Relaxed structures from a DFT study of Co(CH2CHCH2) adsorbed on Si-terminated CoSi2(111) precovered with 16.1 Si per nm²

They can include metastable forms and reference structures, such as a clean host or a free molecule. Learned potentials proposed many of the starting structures, and made any amorphous part.

A slab (C3Co37H5Si90), relaxed in rev-vdW-DF2 with the first 54 atoms held:
135
Lattice="11.3475 0 0 -5.6737 9.8272 0 0 0 30" pbc="T T F"
Si 0 2.184 6
Si 3.783 2.184 6
Si 7.565 2.184 6
Si -1.891 5.46 6
Si 1.891 5.46 6
Si 5.674 5.46 6
Si -3.782 8.735 6
Si 0 8.735 6
Si 3.783 8.735 6
Co 1.891 1.092 6.772
Co 5.674 1.092 6.772
Co 9.456 1.092 6.772
Co 0 4.368 6.772
Co 3.783 4.368 6.772
Co 7.565 4.368 6.772
Co -1.891 7.643 6.772
Co 1.891 7.643 6.772
Co 5.674 7.643 6.772
Si 0 0 7.544
Si 3.783 0 7.544
Si 7.565 0 7.544
Si -1.891 3.276 7.544
Si 1.891 3.276 7.544
Si 5.674 3.276 7.544
Si -3.783 6.552 7.544
Si 0 6.552 7.544
Si 3.783 6.552 7.544
Si 1.891 1.092 9.088
Si 5.674 1.092 9.088
Si 9.456 1.092 9.088
Si 0 4.368 9.088
Si 3.783 4.368 9.088
Si 7.565 4.368 9.088
Si -1.891 7.643 9.088
Si 1.891 7.643 9.088
Si 5.674 7.643 9.088
Co 0 0 9.861
Co 3.783 0 9.861
Co 7.565 0 9.861
Co -1.891 3.276 9.861
Co 1.891 3.276 9.861
Co 5.674 3.276 9.861
Co -3.783 6.552 9.861
Co 0 6.552 9.861
Co 3.783 6.552 9.861
Si 0 2.184 10.633
Si 3.783 2.184 10.633
Si 7.565 2.184 10.633
Si -1.891 5.46 10.633
Si 1.891 5.46 10.633
Si 5.674 5.46 10.633
Si -3.782 8.735 10.633
Si 0 8.735 10.633
Si 3.783 8.735 10.633
Si -1.865 3.26 12.179
Si 1.92 3.26 12.181
Si 5.701 3.255 12.187
Si -3.756 6.533 12.183
Si 0.027 6.535 12.181
Si 3.81 6.534 12.184
Si -5.645 9.811 12.184
Si -1.862 9.814 12.183
Si 1.916 9.813 12.181
Co 0.024 2.168 12.939
Co -1.871 5.444 12.946
Co -3.758 8.721 12.942
Co 0.025 8.721 12.948
Co 3.807 8.724 12.943
Co 3.803 2.172 12.963
Co 7.592 2.171 12.955
Co 1.917 5.443 12.953
Co 5.695 5.442 12.957
Si 1.91 1.081 13.712
Si 5.694 1.081 13.713
Si 9.473 1.083 13.715
Si 0.018 4.36 13.7
Si 3.8 4.357 13.725
Si 7.583 4.356 13.716
Si -1.868 7.631 13.704
Si 1.908 7.631 13.705
Si 5.692 7.629 13.704
Si 0.018 2.188 15.216
Si -1.876 5.455 15.242
Si -3.746 8.714 15.23
Si 0.018 8.728 15.245
Si 3.782 8.717 15.229
Si 3.8 2.17 15.263
Si 7.582 2.169 15.254
Si 5.69 5.445 15.255
Si 1.913 5.453 15.251
Co 0.01 4.353 16.046
Co 1.888 1.07 16.077
Co 5.69 1.076 16.058
Co 9.488 1.081 16.083
Co 3.806 4.363 16.093
Co 7.577 4.361 16.07
Co -1.87 7.639 16.051
Co 1.906 7.64 16.052
Co 5.69 7.637 16.053
Si 5.684 9.806 16.598
Si -1.885 3.276 16.724
Si 1.907 3.27 16.714
Si 5.693 3.255 16.782
Si -3.76 6.551 16.769
Si 0.017 6.552 16.755
Si 3.792 6.556 16.775
Si -1.878 9.819 16.78
Si 1.909 9.82 16.777
Si 0.018 4.367 18.346
Si 5.707 7.584 18.34
Si 1.86 1.088 18.391
Si 5.71 1.099 18.385
Si 9.556 1.088 18.399
Si 3.876 4.395 18.412
Si 7.563 4.376 18.382
Si -1.862 7.64 18.376
Si 1.927 7.642 18.375
Si 1.949 3.321 19.302
Si 3.796 0.016 19.391
Si 7.629 0.016 19.403
Si -1.884 3.329 19.397
Si -3.744 6.549 19.425
Si 0.034 6.533 19.405
Si 3.814 6.569 19.439
Si 5.717 9.711 19.419
Si 5.725 3.258 19.462
Co 0.03 2.239 19.787
C 5.698 9.592 21.322
C -0.328 1.205 21.583
H 4.954 8.875 21.699
H -4.648 9.317 21.69
H 9.972 1.411 21.827
C 0.63 2.206 21.784
H 1.679 1.927 21.914
H 0.34 3.163 22.224

A slab (C3Co37H5Si90), relaxed in rev-vdW-DF2 with the first 54 atoms held:
135
Lattice="11.3475 0 0 -5.6737 9.8272 0 0 0 30" pbc="T T F"
Si 0 2.184 6
Si 3.783 2.184 6
Si 7.565 2.184 6
Si -1.891 5.46 6
Si 1.891 5.46 6
Si 5.674 5.46 6
Si -3.782 8.735 6
Si 0 8.735 6
Si 3.783 8.735 6
Co 1.891 1.092 6.772
Co 5.674 1.092 6.772
Co 9.456 1.092 6.772
Co 0 4.368 6.772
Co 3.783 4.368 6.772
Co 7.565 4.368 6.772
Co -1.891 7.643 6.772
Co 1.891 7.643 6.772
Co 5.674 7.643 6.772
Si 0 0 7.544
Si 3.783 0 7.544
Si 7.565 0 7.544
Si -1.891 3.276 7.544
Si 1.891 3.276 7.544
Si 5.674 3.276 7.544
Si -3.783 6.552 7.544
Si 0 6.552 7.544
Si 3.783 6.552 7.544
Si 1.891 1.092 9.088
Si 5.674 1.092 9.088
Si 9.456 1.092 9.088
Si 0 4.368 9.088
Si 3.783 4.368 9.088
Si 7.565 4.368 9.088
Si -1.891 7.643 9.088
Si 1.891 7.643 9.088
Si 5.674 7.643 9.088
Co 0 0 9.861
Co 3.783 0 9.861
Co 7.565 0 9.861
Co -1.891 3.276 9.861
Co 1.891 3.276 9.861
Co 5.674 3.276 9.861
Co -3.783 6.552 9.861
Co 0 6.552 9.861
Co 3.783 6.552 9.861
Si 0 2.184 10.633
Si 3.783 2.184 10.633
Si 7.565 2.184 10.633
Si -1.891 5.46 10.633
Si 1.891 5.46 10.633
Si 5.674 5.46 10.633
Si -3.782 8.735 10.633
Si 0 8.735 10.633
Si 3.783 8.735 10.633
Si -1.867 3.254 12.175
Si 1.924 3.257 12.177
Si 5.705 3.257 12.187
Si -3.76 6.539 12.183
Si 0.031 6.542 12.175
Si 3.822 6.54 12.183
Si -5.644 9.799 12.183
Si -1.859 9.809 12.187
Si 1.922 9.809 12.187
Co 0.023 2.153 12.94
Co -1.878 5.452 12.94
Co 1.929 5.455 12.94
Co 3.807 2.17 12.953
Co 7.591 2.169 12.957
Co 5.699 5.442 12.957
Co -3.754 8.722 12.957
Co 0.026 8.72 12.957
Co 3.806 8.722 12.955
Si 0.02 4.356 13.623
Si 1.912 1.08 13.72
Si 5.694 1.081 13.72
Si 9.475 1.077 13.727
Si 3.804 4.356 13.72
Si 7.582 4.356 13.722
Si -1.872 7.635 13.723
Si 1.914 7.635 13.727
Si 5.693 7.632 13.719
Si 0.021 2.136 15.232
Si -1.889 5.459 15.232
Si 1.943 5.465 15.232
Si 3.816 2.165 15.252
Si 7.578 2.164 15.256
Si 5.699 5.444 15.26
Si -3.756 8.722 15.26
Si 0.024 8.734 15.256
Si 3.803 8.723 15.263
Co 0.031 4.349 15.905
Co 1.916 1.078 16.075
Co 5.695 1.08 16.074
Co 9.47 1.077 16.089
Co 3.807 4.354 16.075
Co 7.586 4.351 16.08
Co -1.866 7.634 16.08
Co 1.911 7.639 16.089
Co 5.697 7.63 16.061
Si -1.853 3.272 16.712
Si 1.909 3.266 16.727
Si 0.023 6.52 16.71
Si 5.691 3.263 16.798
Si -3.763 6.541 16.796
Si 3.802 6.542 16.798
Si -5.655 9.816 16.798
Si -1.871 9.819 16.798
Si 1.905 9.82 16.803
Si 0.038 4.346 18.073
Si 1.916 1.08 18.408
Si 5.698 1.079 18.399
Si 9.485 1.069 18.426
Si 3.806 4.354 18.408
Si 7.572 4.375 18.409
Si -1.894 7.636 18.41
Si 1.928 7.633 18.426
Si 5.697 7.631 18.384
Si -1.811 3.307 19.317
Si 0.014 6.468 19.313
Si 1.842 3.306 19.361
Si 5.691 3.259 19.442
Si -3.777 6.549 19.449
Si 3.822 6.537 19.441
Si -5.641 9.802 19.44
Si -1.868 9.823 19.442
Si 1.91 9.818 19.456
Co -0.027 4.387 20.244
H -0.718 2.298 22.015
C -0.724 3.389 21.959
C 0.479 5.507 21.95
H 1.418 6.062 22.003
H -1.671 3.865 22.224
C 0.487 4.103 22.158
H -0.416 6.078 22.215
H 1.428 3.57 22.31

A slab (C3Co37H5Si90), relaxed in rev-vdW-DF2 with the first 54 atoms held:
135
Lattice="11.3475 0 0 -5.6737 9.8272 0 0 0 30" pbc="T T F"
Si 0 2.184 6
Si 3.783 2.184 6
Si 7.565 2.184 6
Si -1.891 5.46 6
Si 1.891 5.46 6
Si 5.674 5.46 6
Si -3.782 8.735 6
Si 0 8.735 6
Si 3.783 8.735 6
Co 1.891 1.092 6.772
Co 5.674 1.092 6.772
Co 9.456 1.092 6.772
Co 0 4.368 6.772
Co 3.783 4.368 6.772
Co 7.565 4.368 6.772
Co -1.891 7.643 6.772
Co 1.891 7.643 6.772
Co 5.674 7.643 6.772
Si 0 0 7.544
Si 3.783 0 7.544
Si 7.565 0 7.544
Si -1.891 3.276 7.544
Si 1.891 3.276 7.544
Si 5.674 3.276 7.544
Si -3.783 6.552 7.544
Si 0 6.552 7.544
Si 3.783 6.552 7.544
Si 1.891 1.092 9.088
Si 5.674 1.092 9.088
Si 9.456 1.092 9.088
Si 0 4.368 9.088
Si 3.783 4.368 9.088
Si 7.565 4.368 9.088
Si -1.891 7.643 9.088
Si 1.891 7.643 9.088
Si 5.674 7.643 9.088
Co 0 0 9.861
Co 3.783 0 9.861
Co 7.565 0 9.861
Co -1.891 3.276 9.861
Co 1.891 3.276 9.861
Co 5.674 3.276 9.861
Co -3.783 6.552 9.861
Co 0 6.552 9.861
Co 3.783 6.552 9.861
Si 0 2.184 10.633
Si 3.783 2.184 10.633
Si 7.565 2.184 10.633
Si -1.891 5.46 10.633
Si 1.891 5.46 10.633
Si 5.674 5.46 10.633
Si -3.782 8.735 10.633
Si 0 8.735 10.633
Si 3.783 8.735 10.633
Si 5.708 3.248 12.184
Si -1.858 3.258 12.187
Si 1.923 3.257 12.187
Si -3.746 6.531 12.178
Si 0.031 6.532 12.187
Si 3.81 6.532 12.176
Si -5.641 9.817 12.175
Si -1.851 9.813 12.183
Si 1.916 9.815 12.183
Co 5.703 5.429 12.94
Co -3.742 8.727 12.94
Co 3.799 8.73 12.94
Co 0.027 2.167 12.956
Co 3.81 2.169 12.952
Co 7.597 2.171 12.958
Co -1.866 5.444 12.957
Co 1.919 5.444 12.953
Co 0.028 8.717 12.956
Si 5.695 7.631 13.623
Si 1.915 1.083 13.72
Si 5.697 1.08 13.718
Si 9.477 1.083 13.728
Si 0.021 4.355 13.72
Si 3.803 4.353 13.719
Si 7.587 4.353 13.728
Si -1.867 7.631 13.721
Si 1.912 7.631 13.719
Si 5.697 5.413 15.231
Si -3.736 8.735 15.231
Si 3.779 8.739 15.232
Si 0.025 2.181 15.255
Si 3.805 2.17 15.257
Si 7.594 2.171 15.265
Si -1.858 5.44 15.257
Si 1.905 5.439 15.251
Si 0.024 8.719 15.26
Co 5.688 7.627 15.906
Co 1.914 1.082 16.077
Co 5.698 1.079 16.06
Co 9.484 1.087 16.091
Co 0.023 4.354 16.073
Co 3.802 4.352 16.074
Co 7.593 4.354 16.09
Co -1.867 7.628 16.081
Co 1.912 7.627 16.073
Si -3.781 6.55 16.709
Si 3.805 6.539 16.728
Si -5.651 9.797 16.714
Si -1.866 3.269 16.803
Si 1.91 3.266 16.795
Si 5.693 3.263 16.797
Si 0.021 6.538 16.796
Si -1.868 9.818 16.793
Si 1.912 9.815 16.798
Si 5.677 7.622 18.074
Si 1.938 1.083 18.405
Si 5.694 1.078 18.384
Si 9.463 1.079 18.429
Si 7.579 4.341 18.426
Si 0.02 4.352 18.398
Si 3.802 4.351 18.407
Si 1.912 7.628 18.408
Si -1.851 7.652 18.409
Si 7.527 6.582 19.311
Si 5.702 9.744 19.318
Si 5.684 3.248 19.441
Si 1.91 3.266 19.447
Si 0.026 6.532 19.442
Si 3.871 6.577 19.363
Si 1.893 9.812 19.439
Si -1.866 3.267 19.453
Si -1.854 9.824 19.45
Co 5.745 7.658 20.246
H 6.481 5.577 22.009
C 6.463 6.668 21.954
C 5.218 8.761 21.955
H 4.267 9.296 22.008
H -3.945 7.163 22.217
C 5.239 7.357 22.16
H -5.247 9.349 22.219
H 4.31 6.804 22.311

A slab (C3Co37H5Si90), relaxed in rev-vdW-DF2 with the first 54 atoms held:
135
Lattice="11.3475 0 0 -5.6737 9.8272 0 0 0 30" pbc="T T F"
Si 0 2.184 6
Si 3.783 2.184 6
Si 7.565 2.184 6
Si -1.891 5.46 6
Si 1.891 5.46 6
Si 5.674 5.46 6
Si -3.782 8.735 6
Si 0 8.735 6
Si 3.783 8.735 6
Co 1.891 1.092 6.772
Co 5.674 1.092 6.772
Co 9.456 1.092 6.772
Co 0 4.368 6.772
Co 3.783 4.368 6.772
Co 7.565 4.368 6.772
Co -1.891 7.643 6.772
Co 1.891 7.643 6.772
Co 5.674 7.643 6.772
Si 0 0 7.544
Si 3.783 0 7.544
Si 7.565 0 7.544
Si -1.891 3.276 7.544
Si 1.891 3.276 7.544
Si 5.674 3.276 7.544
Si -3.783 6.552 7.544
Si 0 6.552 7.544
Si 3.783 6.552 7.544
Si 1.891 1.092 9.088
Si 5.674 1.092 9.088
Si 9.456 1.092 9.088
Si 0 4.368 9.088
Si 3.783 4.368 9.088
Si 7.565 4.368 9.088
Si -1.891 7.643 9.088
Si 1.891 7.643 9.088
Si 5.674 7.643 9.088
Co 0 0 9.861
Co 3.783 0 9.861
Co 7.565 0 9.861
Co -1.891 3.276 9.861
Co 1.891 3.276 9.861
Co 5.674 3.276 9.861
Co -3.783 6.552 9.861
Co 0 6.552 9.861
Co 3.783 6.552 9.861
Si 0 2.184 10.633
Si 3.783 2.184 10.633
Si 7.565 2.184 10.633
Si -1.891 5.46 10.633
Si 1.891 5.46 10.633
Si 5.674 5.46 10.633
Si -3.782 8.735 10.633
Si 0 8.735 10.633
Si 3.783 8.735 10.633
Si -1.844 3.271 12.185
Si 1.905 3.27 12.182
Si 5.696 3.27 12.175
Si -3.754 6.539 12.184
Si 0.027 6.527 12.182
Si 3.796 6.535 12.188
Si -5.648 9.814 12.188
Si -1.871 9.809 12.177
Si 1.923 9.808 12.179
Co 3.788 2.181 12.931
Co 7.606 2.181 12.919
Co 5.69 5.45 12.948
Co 0.026 8.706 12.933
Co 0.03 2.172 12.969
Co 1.899 5.443 12.976
Co -1.861 5.453 12.959
Co -3.756 8.725 12.957
Co 3.802 8.722 12.959
Si 5.689 1.083 13.609
Si 1.913 1.077 13.733
Si 9.481 1.08 13.711
Si 3.794 4.363 13.722
Si 7.582 4.369 13.696
Si -1.873 7.638 13.726
Si 1.91 7.627 13.733
Si 5.696 7.637 13.719
Si 0.014 4.354 13.758
Si 3.76 2.202 15.219
Si 7.581 2.182 15.184
Si 5.676 5.474 15.241
Si 0.017 8.696 15.22
Si 0.051 2.155 15.266
Si 1.882 5.438 15.284
Si -1.87 5.487 15.254
Si -3.763 8.726 15.255
Si 3.812 8.706 15.255
Co 5.662 1.097 15.884
Co 7.567 4.374 16.044
Co 1.929 1.076 16.113
Co 9.473 1.075 16.074
Co 3.783 4.371 16.081
Co 1.903 7.621 16.106
Co 5.692 7.638 16.075
Co -1.863 7.655 16.103
Co -0.018 4.338 16.155
Si 7.542 0.008 16.619
Si 9.427 3.256 16.583
Si 5.679 3.269 16.682
Si 3.833 0.009 16.771
Si 1.902 3.261 16.844
Si 0.004 6.535 16.847
Si 3.81 6.547 16.806
Si -3.757 6.56 16.783
Si -5.641 9.819 16.796
Si 5.768 1.133 18.056
Si 7.621 4.422 18.345
Si 9.575 1.029 18.39
Si 3.818 4.371 18.411
Si 1.953 7.509 18.445
Si 5.752 7.636 18.401
Si -1.77 7.714 18.441
Si 2.075 1.082 18.463
Si -0.011 4.307 18.513
Si 1.936 9.763 19.166
Si 5.76 3.28 19.312
Si 9.369 3.175 19.382
Si -3.667 6.593 19.427
Si -5.519 9.811 19.436
Si 4.101 0.092 19.545
Si 1.966 3.271 19.469
Si 0.047 6.509 19.496
Si 3.894 6.525 19.476
Co 6.162 1.248 20.168
C 8.754 2.988 21.215
H 8.514 0.236 21.427
C 7.506 2.163 21.501
C 7.542 0.733 21.561
H 8.605 4.023 21.564
H 9.605 2.571 21.782
H 6.807 2.665 22.178
H 6.896 0.2 22.268

A slab (C3Co37H5Si90), relaxed in rev-vdW-DF2 with the first 54 atoms held:
135
Lattice="11.3475 0 0 -5.6737 9.8272 0 0 0 30" pbc="T T F"
Si 0 2.184 6
Si 3.783 2.184 6
Si 7.565 2.184 6
Si -1.891 5.46 6
Si 1.891 5.46 6
Si 5.674 5.46 6
Si -3.782 8.735 6
Si 0 8.735 6
Si 3.783 8.735 6
Co 1.891 1.092 6.772
Co 5.674 1.092 6.772
Co 9.456 1.092 6.772
Co 0 4.368 6.772
Co 3.783 4.368 6.772
Co 7.565 4.368 6.772
Co -1.891 7.643 6.772
Co 1.891 7.643 6.772
Co 5.674 7.643 6.772
Si 0 0 7.544
Si 3.783 0 7.544
Si 7.565 0 7.544
Si -1.891 3.276 7.544
Si 1.891 3.276 7.544
Si 5.674 3.276 7.544
Si -3.783 6.552 7.544
Si 0 6.552 7.544
Si 3.783 6.552 7.544
Si 1.891 1.092 9.088
Si 5.674 1.092 9.088
Si 9.456 1.092 9.088
Si 0 4.368 9.088
Si 3.783 4.368 9.088
Si 7.565 4.368 9.088
Si -1.891 7.643 9.088
Si 1.891 7.643 9.088
Si 5.674 7.643 9.088
Co 0 0 9.861
Co 3.783 0 9.861
Co 7.565 0 9.861
Co -1.891 3.276 9.861
Co 1.891 3.276 9.861
Co 5.674 3.276 9.861
Co -3.783 6.552 9.861
Co 0 6.552 9.861
Co 3.783 6.552 9.861
Si 0 2.184 10.633
Si 3.783 2.184 10.633
Si 7.565 2.184 10.633
Si -1.891 5.46 10.633
Si 1.891 5.46 10.633
Si 5.674 5.46 10.633
Si -3.782 8.735 10.633
Si 0 8.735 10.633
Si 3.783 8.735 10.633
Si -1.857 3.255 12.184
Si 1.924 3.257 12.186
Si 5.7 3.256 12.178
Si -3.754 6.538 12.178
Si 0.039 6.539 12.184
Si 3.806 6.538 12.184
Si -5.641 9.809 12.186
Si -1.861 9.81 12.184
Si 1.923 9.799 12.184
Co 7.59 2.156 12.935
Co -1.855 5.451 12.934
Co 5.69 5.45 12.943
Co 0.024 2.17 12.951
Co 3.81 2.171 12.956
Co 1.915 5.443 12.957
Co -3.757 8.718 12.955
Co 0.025 8.722 12.953
Co 3.811 8.723 12.961
Si 1.914 1.078 13.716
Si 5.691 1.076 13.719
Si 9.476 1.077 13.722
Si 0.023 4.359 13.722
Si 3.801 4.358 13.72
Si 7.583 4.357 13.651
Si -1.869 7.637 13.717
Si 1.911 7.633 13.723
Si 5.694 7.633 13.723
Si 7.572 2.144 15.218
Si 0.046 2.157 15.245
Si -1.848 5.477 15.218
Si 5.677 5.455 15.235
Si 3.8 2.164 15.258
Si 1.913 5.444 15.264
Si -3.757 8.729 15.256
Si 0.022 8.725 15.261
Si 3.812 8.723 15.269
Co 7.594 4.357 15.95
Co 1.915 1.077 16.069
Co 5.695 1.081 16.079
Co 9.478 1.093 16.083
Co 0.013 4.349 16.082
Co 3.801 4.348 16.068
Co -1.869 7.636 16.073
Co 1.913 7.632 16.064
Co 5.706 7.628 16.075
Si -1.876 3.269 16.616
Si 1.908 3.264 16.799
Si 5.7 3.272 16.754
Si -3.756 6.534 16.772
Si 0.02 6.543 16.801
Si 3.803 6.538 16.793
Si -5.657 9.813 16.799
Si -1.869 9.816 16.802
Si 1.91 9.815 16.802
Si 7.627 4.325 18.122
Si 1.922 1.066 18.393
Si 5.697 1.06 18.41
Si 9.478 1.082 18.405
Si 3.813 4.344 18.4
Si 0.017 4.35 18.405
Si -1.862 7.619 18.404
Si 1.928 7.623 18.388
Si 5.72 7.595 18.41
Si 1.921 3.251 19.418
Si 5.745 3.271 19.376
Si 0.041 6.539 19.433
Si 3.811 6.524 19.426
Si 7.618 6.456 19.439
Si -5.64 9.792 19.416
Si -1.87 9.796 19.446
Si 1.92 9.795 19.437
Si -1.84 3.256 19.475
Co 7.55 4.338 20.236
C -1.539 3.115 21.39
H -0.51 3.416 21.637
H 9.646 2.068 21.694
C 8.761 4.052 21.916
H 7.204 2.578 22.215
C 7.458 3.641 22.197
H -2.256 5.053 22.209
H 6.777 4.306 22.733
